Relaxed structures from a DFT study of interstitial O at the basal ⟨a⟩ edge dislocation in Ru (P63/mmc)

They can include metastable forms and reference structures, such as a clean host or a free molecule. Learned potentials proposed many of the starting structures, and made any amorphous part.

The defect in the dipole's cell (ORu744), relaxed in PBEsol with the first 500 atoms held:
745
Lattice="41.8698 0 0 0.0729 25.5336 2.3305 0 0 9.3219" pbc="T T T"
Ru 9.901 5.577 0.554
Ru 4.471 1.298 0.74
Ru 15.733 1.311 0.733
Ru 7.262 1.406 0.698
Ru 10.095 1.443 0.69
Ru 12.938 1.419 0.696
Ru 4.173 5.471 0.749
Ru 16.022 5.474 0.738
Ru 7.103 5.578 0.681
Ru 13.245 5.621 0.669
Ru 40.768 1.008 0.784
Ru 1.676 1.15 0.764
Ru 18.534 1.159 0.763
Ru 32.416 4.92 0.789
Ru 26.981 4.971 0.786
Ru 35.134 4.976 0.785
Ru 24.264 5.072 0.781
Ru 37.849 5.077 0.781
Ru 21.541 5.201 0.775
Ru 40.57 5.202 0.775
Ru 1.43 5.335 0.768
Ru 18.815 5.339 0.767
Ru 8.628 3.496 1.405
Ru 11.547 3.532 1.365
Ru 0.19 3.17 1.537
Ru 20.036 3.173 1.536
Ru 2.963 3.311 1.514
Ru 17.249 3.324 1.504
Ru 5.788 3.47 1.456
Ru 14.428 3.473 1.461
Ru 31.063 7.032 1.546
Ru 25.691 7.139 1.548
Ru 28.376 7.061 1.546
Ru 33.751 7.065 1.547
Ru 36.436 7.144 1.549
Ru 36.339 11.405 1.531
Ru 23.187 11.537 1.545
Ru 38.963 11.541 1.546
Ru 36.548 2.911 1.566
Ru 22.799 3.031 1.552
Ru 39.3 3.033 1.553
Ru 23.013 7.254 1.551
Ru 39.115 7.257 1.551
Ru 20.35 7.39 1.56
Ru 41.782 7.389 1.557
Ru 2.553 7.53 1.575
Ru 17.712 7.539 1.58
Ru 5.15 7.698 1.622
Ru 15.136 7.723 1.636
Ru 20.576 11.691 1.563
Ru 41.578 11.687 1.561
Ru 2.316 11.837 1.58
Ru 17.971 11.848 1.583
Ru 4.92 11.984 1.602
Ru 15.368 11.998 1.605
Ru 7.533 12.089 1.621
Ru 10.146 12.115 1.636
Ru 12.755 12.094 1.623
Ru 41.43 16 1.55
Ru 2.19 16.139 1.56
Ru 18.112 16.15 1.561
Ru 4.835 16.262 1.568
Ru 7.493 16.35 1.574
Ru 15.468 16.273 1.569
Ru 10.153 16.38 1.577
Ru 12.812 16.356 1.575
Ru 7.663 7.888 1.708
Ru 12.62 7.874 1.74
Ru 10.159 7.818 1.769
Ru 11.422 5.6 2.842
Ru 8.68 5.588 2.918
Ru 8.665 1.425 3.028
Ru 11.523 1.447 3.008
Ru 14.332 1.374 3.049
Ru 5.598 5.536 3.048
Ru 39.378 0.937 3.123
Ru 0.287 1.079 3.105
Ru 19.927 1.083 3.104
Ru 3.072 1.224 3.084
Ru 17.135 1.235 3.081
Ru 5.876 1.366 3.051
Ru 33.775 4.941 3.117
Ru 25.622 5.018 3.114
Ru 36.492 5.023 3.114
Ru 22.904 5.135 3.109
Ru 39.209 5.138 3.109
Ru 0.062 5.268 3.103
Ru 20.179 5.269 3.102
Ru 2.804 5.402 3.094
Ru 17.424 5.408 3.087
Ru 14.637 5.551 3.055
Ru 28.409 9.181 3.082
Ru 31.069 9.156 3.08
Ru 33.728 9.185 3.083
Ru 25.753 9.265 3.088
Ru 36.386 9.271 3.089
Ru 23.11 9.389 3.096
Ru 39.031 9.393 3.096
Ru 20.483 9.535 3.108
Ru 41.662 9.532 3.106
Ru 2.405 9.682 3.123
Ru 17.877 9.694 3.126
Ru 38.906 13.695 3.076
Ru 20.646 13.848 3.094
Ru 41.514 13.845 3.095
Ru 2.259 13.991 3.11
Ru 18.035 14.002 3.112
Ru 4.883 14.128 3.126
Ru 15.413 14.139 3.127
Ru 7.516 14.218 3.138
Ru 12.781 14.225 3.141
Ru 10.149 14.255 3.145
Ru 41.309 18.143 3.099
Ru 2.106 18.274 3.105
Ru 18.208 18.285 3.106
Ru 4.784 18.389 3.108
Ru 15.529 18.399 3.109
Ru 7.47 18.469 3.11
Ru 10.157 18.503 3.111
Ru 12.845 18.476 3.11
Ru 41.029 22.362 3.119
Ru 1.918 22.499 3.104
Ru 18.419 22.509 3.104
Ru 4.67 22.621 3.091
Ru 15.664 22.633 3.09
Ru 7.418 22.709 3.08
Ru 10.166 22.745 3.076
Ru 12.916 22.717 3.08
Ru 4.992 9.849 3.151
Ru 15.295 9.866 3.158
Ru 7.577 9.971 3.202
Ru 10.145 9.992 3.228
Ru 12.716 9.982 3.209
Ru 10.095 3.496 3.707
Ru 12.965 3.523 3.729
Ru 4.374 3.387 3.818
Ru 15.847 3.402 3.819
Ru 7.219 3.535 3.766
Ru 6.004 24.78 3.836
Ru 14.339 24.794 3.835
Ru 8.776 24.852 3.818
Ru 11.563 24.857 3.816
Ru 37.924 2.969 3.89
Ru 21.42 3.101 3.875
Ru 40.679 3.101 3.876
Ru 1.574 3.241 3.858
Ru 18.645 3.248 3.851
Ru 29.719 7.038 3.877
Ru 32.407 7.041 3.877
Ru 27.032 7.095 3.877
Ru 35.094 7.098 3.878
Ru 24.351 7.192 3.88
Ru 37.776 7.198 3.88
Ru 21.679 7.32 3.885
Ru 40.451 7.322 3.884
Ru 1.236 7.458 3.894
Ru 19.028 7.463 3.896
Ru 3.858 7.61 3.922
Ru 16.419 7.627 3.931
Ru 37.652 11.47 3.869
Ru 21.881 11.614 3.884
Ru 40.271 11.614 3.884
Ru 1.012 11.762 3.901
Ru 19.273 11.769 3.903
Ru 3.618 11.914 3.922
Ru 16.671 11.926 3.925
Ru 6.225 12.043 3.942
Ru 14.065 12.057 3.946
Ru 40.121 15.926 3.873
Ru 0.873 16.07 3.886
Ru 19.427 16.079 3.886
Ru 3.511 16.205 3.895
Ru 16.792 16.215 3.895
Ru 6.163 16.311 3.901
Ru 14.141 16.321 3.902
Ru 8.823 16.374 3.906
Ru 11.482 16.376 3.906
Ru 0.649 20.329 3.881
Ru 3.369 20.455 3.876
Ru 16.955 20.466 3.876
Ru 6.086 20.557 3.871
Ru 8.803 20.618 3.868
Ru 11.521 20.618 3.868
Ru 14.239 20.567 3.871
Ru 39.541 24.381 3.892
Ru 0.451 24.524 3.873
Ru 19.899 24.53 3.872
Ru 3.228 24.663 3.855
Ru 17.116 24.674 3.852
Ru 6.408 7.809 3.983
Ru 13.884 7.835 4.021
Ru 8.841 12.116 3.961
Ru 11.449 12.112 3.962
Ru 8.9 7.882 4.086
Ru 11.399 7.853 4.086
Ru 10.269 5.571 5.209
Ru 13.051 5.58 5.301
Ru 40.768 1.008 5.445
Ru 1.677 1.151 5.426
Ru 18.533 1.158 5.423
Ru 4.471 1.296 5.399
Ru 15.732 1.314 5.398
Ru 7.263 1.408 5.362
Ru 10.099 1.441 5.35
Ru 12.938 1.415 5.354
Ru 32.417 4.917 5.449
Ru 26.981 4.971 5.446
Ru 35.133 4.976 5.447
Ru 24.264 5.072 5.442
Ru 37.85 5.078 5.442
Ru 21.542 5.2 5.436
Ru 40.57 5.203 5.437
Ru 1.424 5.335 5.429
Ru 18.805 5.34 5.428
Ru 4.2 5.466 5.408
Ru 16.055 5.485 5.403
Ru 6.974 5.611 5.356
Ru 27.08 9.217 5.416
Ru 29.738 9.161 5.411
Ru 32.398 9.161 5.412
Ru 35.058 9.222 5.416
Ru 24.429 9.324 5.422
Ru 37.711 9.328 5.423
Ru 21.794 9.461 5.431
Ru 40.349 9.462 5.431
Ru 1.101 9.605 5.444
Ru 19.177 9.613 5.447
Ru 40.21 13.77 5.416
Ru 0.951 13.918 5.433
Ru 19.341 13.926 5.434
Ru 3.57 14.062 5.449
Ru 0.77 18.21 5.434
Ru 3.444 18.335 5.437
Ru 16.87 18.346 5.438
Ru 6.126 18.435 5.439
Ru 14.188 18.442 5.44
Ru 8.813 18.493 5.441
Ru 11.502 18.498 5.441
Ru 0.54 22.431 5.442
Ru 3.295 22.563 5.428
Ru 17.041 22.574 5.428
Ru 6.044 22.671 5.416
Ru 8.793 22.734 5.408
Ru 11.54 22.739 5.406
Ru 14.29 22.681 5.415
Ru 3.703 9.761 5.466
Ru 16.585 9.782 5.469
Ru 6.28 9.925 5.505
Ru 14.003 9.938 5.516
Ru 16.725 14.076 5.45
Ru 6.198 14.183 5.463
Ru 8.833 14.246 5.474
Ru 14.098 14.19 5.466
Ru 11.465 14.251 5.474
Ru 8.864 9.995 5.552
Ru 11.425 9.997 5.553
Ru 8.654 3.524 6.037
Ru 5.778 3.46 6.131
Ru 11.563 3.492 6.06
Ru 14.411 3.491 6.104
Ru 10.173 24.868 6.145
Ru 36.549 2.911 6.227
Ru 22.8 3.03 6.213
Ru 39.301 3.033 6.214
Ru 0.189 3.17 6.199
Ru 20.034 3.174 6.195
Ru 2.968 3.313 6.171
Ru 17.253 3.323 6.17
Ru 31.063 7.032 6.207
Ru 25.691 7.139 6.209
Ru 28.375 7.061 6.207
Ru 33.75 7.065 6.208
Ru 36.436 7.144 6.209
Ru 23.013 7.254 6.212
Ru 39.115 7.258 6.212
Ru 20.35 7.39 6.219
Ru 41.782 7.389 6.219
Ru 2.556 7.528 6.234
Ru 17.717 7.541 6.242
Ru 36.338 11.404 6.192
Ru 23.187 11.538 6.206
Ru 38.963 11.541 6.207
Ru 20.576 11.691 6.224
Ru 41.578 11.687 6.222
Ru 2.316 11.837 6.241
Ru 17.971 11.849 6.244
Ru 41.43 15.999 6.211
Ru 2.19 16.139 6.221
Ru 18.112 16.15 6.222
Ru 4.835 16.262 6.229
Ru 7.493 16.349 6.235
Ru 15.468 16.273 6.23
Ru 10.152 16.38 6.238
Ru 12.812 16.356 6.235
Ru 41.158 20.264 6.215
Ru 2.01 20.394 6.209
Ru 18.316 20.404 6.209
Ru 4.727 20.509 6.204
Ru 15.597 20.52 6.204
Ru 7.445 20.594 6.2
Ru 10.162 20.626 6.198
Ru 12.879 20.6 6.2
Ru 40.931 24.453 6.213
Ru 1.84 24.595 6.194
Ru 18.507 24.604 6.193
Ru 4.617 24.726 6.174
Ru 15.727 24.736 6.174
Ru 7.388 24.823 6.159
Ru 12.949 24.831 6.153
Ru 5.148 7.696 6.282
Ru 15.139 7.734 6.302
Ru 4.92 11.984 6.263
Ru 15.369 11.998 6.266
Ru 7.533 12.088 6.28
Ru 10.145 12.115 6.297
Ru 12.755 12.094 6.286
Ru 10.139 7.82 6.431
Ru 7.669 7.877 6.381
Ru 12.633 7.89 6.387
Ru 8.727 5.606 7.514
Ru 11.46 5.591 7.553
Ru 3.073 1.223 7.745
Ru 17.135 1.237 7.741
Ru 5.872 1.363 7.715
Ru 8.673 1.441 7.674
Ru 11.529 1.432 7.689
Ru 14.325 1.382 7.705
Ru 5.578 5.539 7.727
Ru 14.614 5.551 7.693
Ru 28.409 9.181 7.743
Ru 31.068 9.156 7.74
Ru 33.728 9.184 7.744
Ru 25.753 9.266 7.749
Ru 38.906 13.695 7.737
Ru 7.418 22.709 7.742
Ru 10.167 22.744 7.737
Ru 12.915 22.716 7.74
Ru 39.378 0.937 7.785
Ru 0.286 1.079 7.766
Ru 19.926 1.083 7.765
Ru 33.775 4.941 7.779
Ru 25.622 5.018 7.775
Ru 36.492 5.023 7.775
Ru 22.904 5.135 7.77
Ru 39.209 5.138 7.77
Ru 0.06 5.268 7.764
Ru 20.178 5.269 7.763
Ru 2.807 5.401 7.752
Ru 17.427 5.41 7.752
Ru 36.386 9.271 7.75
Ru 23.109 9.389 7.757
Ru 39.031 9.393 7.757
Ru 20.483 9.535 7.768
Ru 41.662 9.532 7.768
Ru 2.405 9.682 7.783
Ru 17.878 9.694 7.788
Ru 4.992 9.846 7.812
Ru 15.296 9.871 7.82
Ru 20.646 13.849 7.755
Ru 41.515 13.844 7.756
Ru 2.259 13.991 7.771
Ru 18.035 14.002 7.772
Ru 4.883 14.127 7.786
Ru 15.413 14.14 7.789
Ru 7.516 14.219 7.8
Ru 12.781 14.225 7.801
Ru 10.149 14.255 7.806
Ru 41.309 18.143 7.761
Ru 2.105 18.275 7.767
Ru 18.207 18.285 7.767
Ru 4.785 18.389 7.769
Ru 15.53 18.399 7.77
Ru 7.469 18.47 7.771
Ru 10.158 18.503 7.772
Ru 12.845 18.476 7.771
Ru 41.028 22.362 7.781
Ru 1.919 22.499 7.765
Ru 18.419 22.508 7.765
Ru 4.671 22.622 7.751
Ru 15.664 22.633 7.752
Ru 7.572 9.978 7.861
Ru 10.147 9.992 7.889
Ru 12.711 9.979 7.872
Ru 7.233 3.523 8.403
Ru 10.09 3.501 8.373
Ru 12.978 3.547 8.415
Ru 21.419 3.101 8.536
Ru 40.678 3.101 8.538
Ru 1.576 3.241 8.517
Ru 18.647 3.249 8.515
Ru 4.365 3.387 8.488
Ru 15.836 3.402 8.469
Ru 29.719 7.039 8.538
Ru 32.407 7.04 8.538
Ru 27.032 7.094 8.539
Ru 35.094 7.1 8.539
Ru 24.351 7.193 8.541
Ru 37.776 7.197 8.541
Ru 21.679 7.32 8.545
Ru 40.451 7.322 8.545
Ru 37.652 11.469 8.53
Ru 21.881 11.613 8.545
Ru 40.271 11.614 8.545
Ru 40.12 15.926 8.534
Ru 0.873 16.071 8.547
Ru 19.428 16.078 8.547
Ru 0.649 20.33 8.542
Ru 3.37 20.455 8.537
Ru 16.956 20.466 8.537
Ru 6.086 20.557 8.532
Ru 8.803 20.615 8.529
Ru 11.521 20.622 8.529
Ru 14.238 20.566 8.532
Ru 0.45 24.524 8.534
Ru 19.899 24.531 8.533
Ru 3.229 24.663 8.515
Ru 17.116 24.675 8.513
Ru 6.003 24.781 8.498
Ru 8.778 24.85 8.479
Ru 14.338 24.793 8.495
Ru 11.565 24.858 8.479
Ru 37.923 2.969 8.551
Ru 1.237 7.458 8.554
Ru 19.03 7.463 8.559
Ru 3.858 7.607 8.583
Ru 16.42 7.631 8.595
Ru 1.012 11.762 8.562
Ru 19.273 11.769 8.564
Ru 3.618 11.912 8.583
Ru 16.671 11.928 8.587
Ru 6.224 12.047 8.604
Ru 8.841 12.112 8.62
Ru 11.449 12.118 8.625
Ru 14.064 12.053 8.607
Ru 3.511 16.204 8.556
Ru 16.792 16.216 8.557
Ru 6.163 16.312 8.562
Ru 14.141 16.32 8.564
Ru 8.823 16.373 8.567
Ru 11.483 16.377 8.567
Ru 39.541 24.382 8.554
Ru 6.411 7.811 8.66
Ru 13.888 7.837 8.66
Ru 8.905 7.877 8.739
Ru 11.405 7.865 8.753
Ru 27.08 9.218 10.076
Ru 29.738 9.159 10.072
Ru 32.398 9.162 10.073
Ru 35.058 9.221 10.077
Ru 24.429 9.323 10.083
Ru 37.71 9.328 10.084
Ru 21.794 9.461 10.093
Ru 40.349 9.461 10.092
Ru 1.102 9.605 10.105
Ru 19.177 9.613 10.107
Ru 3.701 9.763 10.126
Ru 16.581 9.779 10.133
Ru 40.21 13.77 10.077
Ru 0.951 13.918 10.094
Ru 19.341 13.926 10.095
Ru 3.57 14.063 10.11
Ru 16.725 14.075 10.112
Ru 6.198 14.181 10.124
Ru 8.833 14.248 10.134
Ru 11.465 14.249 10.136
Ru 14.098 14.192 10.126
Ru 0.77 18.21 10.094
Ru 3.444 18.335 10.098
Ru 16.87 18.346 10.099
Ru 6.126 18.434 10.101
Ru 14.188 18.444 10.101
Ru 8.813 18.495 10.102
Ru 11.502 18.497 10.102
Ru 0.54 22.431 10.102
Ru 3.295 22.563 10.089
Ru 17.041 22.575 10.089
Ru 6.044 22.671 10.077
Ru 8.793 22.735 10.068
Ru 11.541 22.739 10.069
Ru 14.289 22.68 10.076
Ru 6.283 9.923 10.167
Ru 14.004 9.938 10.177
Ru 8.863 10.001 10.21
Ru 11.424 9.991 10.218
Ru 4.617 24.724 10.837
Ru 15.725 24.739 10.833
Ru 7.392 24.823 10.816
Ru 12.953 24.833 10.817
Ru 10.167 24.869 10.807
Ru 41.159 20.264 10.876
Ru 2.01 20.394 10.87
Ru 18.316 20.404 10.87
Ru 4.728 20.509 10.865
Ru 15.597 20.52 10.865
Ru 7.445 20.593 10.861
Ru 10.162 20.626 10.859
Ru 12.88 20.6 10.861
Ru 40.932 24.453 10.874
Ru 1.84 24.595 10.855
Ru 18.506 24.604 10.854
Ru 26.888 0.729 0.796
Ru 29.669 0.652 0.812
Ru 32.447 0.676 0.811
Ru 35.228 0.767 0.806
Ru 24.102 0.866 0.794
Ru 37.999 0.878 0.798
Ru 21.318 1.011 0.781
Ru 29.699 4.91 0.784
Ru 28.435 11.301 1.526
Ru 31.071 11.269 1.522
Ru 33.709 11.312 1.527
Ru 25.804 11.394 1.535
Ru 28.488 15.535 1.485
Ru 31.06 15.502 1.479
Ru 33.643 15.552 1.509
Ru 25.907 15.656 1.523
Ru 36.219 15.704 1.529
Ru 23.334 15.843 1.54
Ru 38.811 15.854 1.541
Ru 28.309 2.807 1.565
Ru 31.054 2.78 1.569
Ru 33.8 2.828 1.566
Ru 25.561 2.902 1.557
Ru 20.732 16.003 1.553
Ru 30.045 19.87 1.82
Ru 31.072 13.399 3.049
Ru 28.584 17.648 2.96
Ru 31.012 17.625 2.962
Ru 33.516 17.681 3.007
Ru 26.066 17.829 3.046
Ru 31.063 0.649 3.141
Ru 28.273 0.678 3.134
Ru 33.841 0.723 3.141
Ru 25.494 0.8 3.129
Ru 36.615 0.819 3.135
Ru 22.709 0.939 3.118
Ru 28.342 4.931 3.113
Ru 31.056 4.906 3.115
Ru 28.454 13.427 3.052
Ru 33.689 13.44 3.057
Ru 25.845 13.536 3.065
Ru 36.297 13.559 3.067
Ru 23.247 13.688 3.079
Ru 36.051 17.867 3.073
Ru 23.493 17.999 3.084
Ru 38.662 18.002 3.093
Ru 20.863 18.149 3.099
Ru 26.745 22.054 3.144
Ru 23.947 22.222 3.135
Ru 38.281 22.229 3.133
Ru 21.172 22.369 3.114
Ru 32.69 22.015 3.198
Ru 35.503 22.098 3.159
Ru 29.708 21.931 3.274
Ru 29.778 15.509 3.802
Ru 32.355 15.512 3.819
Ru 27.2 15.592 3.829
Ru 26.936 2.85 3.893
Ru 29.682 2.781 3.897
Ru 32.426 2.798 3.898
Ru 35.178 2.869 3.896
Ru 24.18 2.964 3.885
Ru 27.119 11.336 3.858
Ru 29.753 11.277 3.851
Ru 32.39 11.28 3.853
Ru 35.025 11.355 3.861
Ru 24.493 11.46 3.871
Ru 34.926 15.633 3.851
Ru 24.629 15.76 3.862
Ru 37.511 15.78 3.867
Ru 22.038 15.926 3.877
Ru 27.868 19.892 3.933
Ru 34.3 19.957 3.941
Ru 25.127 20.056 3.911
Ru 37.087 20.072 3.905
Ru 22.383 20.201 3.886
Ru 39.808 20.194 3.89
Ru 19.67 20.339 3.881
Ru 28.284 24.092 3.913
Ru 31.162 24.053 3.929
Ru 25.481 24.234 3.896
Ru 33.987 24.151 3.918
Ru 36.775 24.257 3.904
Ru 22.678 24.384 3.885
Ru 31.506 19.903 4.04
Ru 29.797 17.611 5.298
Ru 32.257 17.634 5.307
Ru 27.321 17.696 5.348
Ru 21.317 1.012 5.442
Ru 29.699 4.912 5.445
Ru 29.764 13.397 5.376
Ru 32.382 13.409 5.383
Ru 27.147 13.467 5.386
Ru 34.994 13.495 5.392
Ru 24.546 13.609 5.4
Ru 37.598 13.626 5.404
Ru 21.946 13.769 5.417
Ru 34.775 17.774 5.381
Ru 24.785 17.908 5.403
Ru 37.351 17.937 5.416
Ru 22.179 18.076 5.424
Ru 39.983 18.07 5.428
Ru 19.536 18.217 5.433
Ru 19.794 22.44 5.44
Ru 29.663 0.648 5.469
Ru 26.891 0.734 5.47
Ru 32.451 0.683 5.478
Ru 35.225 0.765 5.47
Ru 24.102 0.867 5.455
Ru 38.001 0.88 5.458
Ru 28.117 22.006 5.474
Ru 31.31 21.991 5.527
Ru 34.091 22.056 5.506
Ru 25.359 22.15 5.477
Ru 36.902 22.163 5.477
Ru 22.55 22.295 5.452
Ru 39.661 22.295 5.453
Ru 29.67 20.037 6.03
Ru 28.491 15.534 6.136
Ru 31.064 15.497 6.129
Ru 28.311 2.804 6.227
Ru 31.051 2.78 6.229
Ru 33.801 2.828 6.229
Ru 25.56 2.902 6.221
Ru 28.435 11.3 6.184
Ru 31.071 11.27 6.181
Ru 33.708 11.308 6.188
Ru 25.804 11.393 6.195
Ru 33.639 15.563 6.168
Ru 25.915 15.667 6.178
Ru 36.215 15.708 6.189
Ru 23.335 15.844 6.201
Ru 38.811 15.853 6.202
Ru 20.733 16.003 6.213
Ru 26.513 19.978 6.248
Ru 35.685 20.021 6.249
Ru 23.764 20.134 6.223
Ru 38.454 20.131 6.226
Ru 21.025 20.27 6.215
Ru 29.72 24.07 6.213
Ru 26.876 24.164 6.241
Ru 35.382 24.2 6.242
Ru 24.077 24.311 6.218
Ru 38.166 24.321 6.228
Ru 21.286 24.46 6.209
Ru 32.963 19.896 6.314
Ru 32.596 24.108 6.26
Ru 28.571 17.589 7.637
Ru 31.022 17.567 7.617
Ru 28.455 13.422 7.712
Ru 31.071 13.39 7.707
Ru 33.689 13.444 7.717
Ru 25.844 13.533 7.722
Ru 36.296 13.557 7.727
Ru 23.247 13.689 7.74
Ru 33.512 17.695 7.69
Ru 26.063 17.827 7.703
Ru 36.052 17.862 7.73
Ru 23.489 17.998 7.745
Ru 31.054 0.645 7.807
Ru 28.286 0.674 7.801
Ru 33.839 0.717 7.803
Ru 25.499 0.793 7.792
Ru 36.613 0.818 7.794
Ru 22.711 0.938 7.779
Ru 28.342 4.931 7.774
Ru 31.056 4.902 7.775
Ru 38.664 18.003 7.752
Ru 20.861 18.147 7.759
Ru 26.743 22.06 7.831
Ru 35.503 22.103 7.824
Ru 23.943 22.225 7.791
Ru 38.284 22.229 7.792
Ru 21.17 22.37 7.775
Ru 32.692 21.994 7.859
Ru 29.714 22.109 7.865
O 29.712 20.157 7.988
Ru 24.182 2.962 8.545
Ru 27.118 11.336 8.52
Ru 29.753 11.273 8.514
Ru 32.391 11.282 8.515
Ru 35.025 11.354 8.522
Ru 24.493 11.46 8.531
Ru 29.779 15.492 8.47
Ru 32.348 15.517 8.475
Ru 27.2 15.582 8.488
Ru 34.927 15.628 8.51
Ru 24.628 15.757 8.522
Ru 37.512 15.78 8.528
Ru 22.037 15.924 8.539
Ru 22.377 20.2 8.546
Ru 19.67 20.338 8.542
Ru 22.677 24.386 8.544
Ru 26.937 2.848 8.553
Ru 29.682 2.784 8.559
Ru 32.425 2.797 8.56
Ru 35.177 2.867 8.556
Ru 34.312 19.961 8.614
Ru 25.106 20.057 8.56
Ru 37.094 20.069 8.563
Ru 39.809 20.194 8.551
Ru 28.289 24.082 8.595
Ru 31.169 24.075 8.586
Ru 33.981 24.139 8.583
Ru 25.48 24.231 8.56
Ru 36.778 24.258 8.564
Ru 27.824 19.809 8.668
Ru 31.572 19.794 8.762
Ru 29.762 13.395 10.04
Ru 32.38 13.407 10.044
Ru 27.147 13.467 10.048
Ru 29.779 17.632 9.954
Ru 32.281 17.591 9.993
Ru 27.303 17.668 10.022
Ru 34.778 17.765 10.038
Ru 34.994 13.491 10.051
Ru 24.544 13.604 10.06
Ru 37.599 13.626 10.065
Ru 21.945 13.768 10.078
Ru 24.777 17.907 10.059
Ru 37.356 17.935 10.075
Ru 22.177 18.077 10.086
Ru 39.983 18.07 10.09
Ru 19.535 18.217 10.094
Ru 25.339 22.143 10.127
Ru 36.896 22.165 10.133
Ru 22.559 22.296 10.115
Ru 39.661 22.294 10.116
Ru 19.792 22.441 10.1
Ru 28.263 21.944 10.208
Ru 31.216 21.978 10.198
Ru 34.098 22.039 10.172
Ru 26.502 19.969 10.901
Ru 35.719 20.007 10.908
Ru 23.764 20.132 10.884
Ru 38.444 20.133 10.888
Ru 21.024 20.272 10.876
Ru 29.728 24.038 10.937
Ru 26.9 24.135 10.892
Ru 32.574 24.089 10.913
Ru 35.383 24.195 10.903
Ru 24.077 24.309 10.883
Ru 38.163 24.321 10.889
Ru 21.288 24.459 10.868
Ru 32.799 19.944 10.982
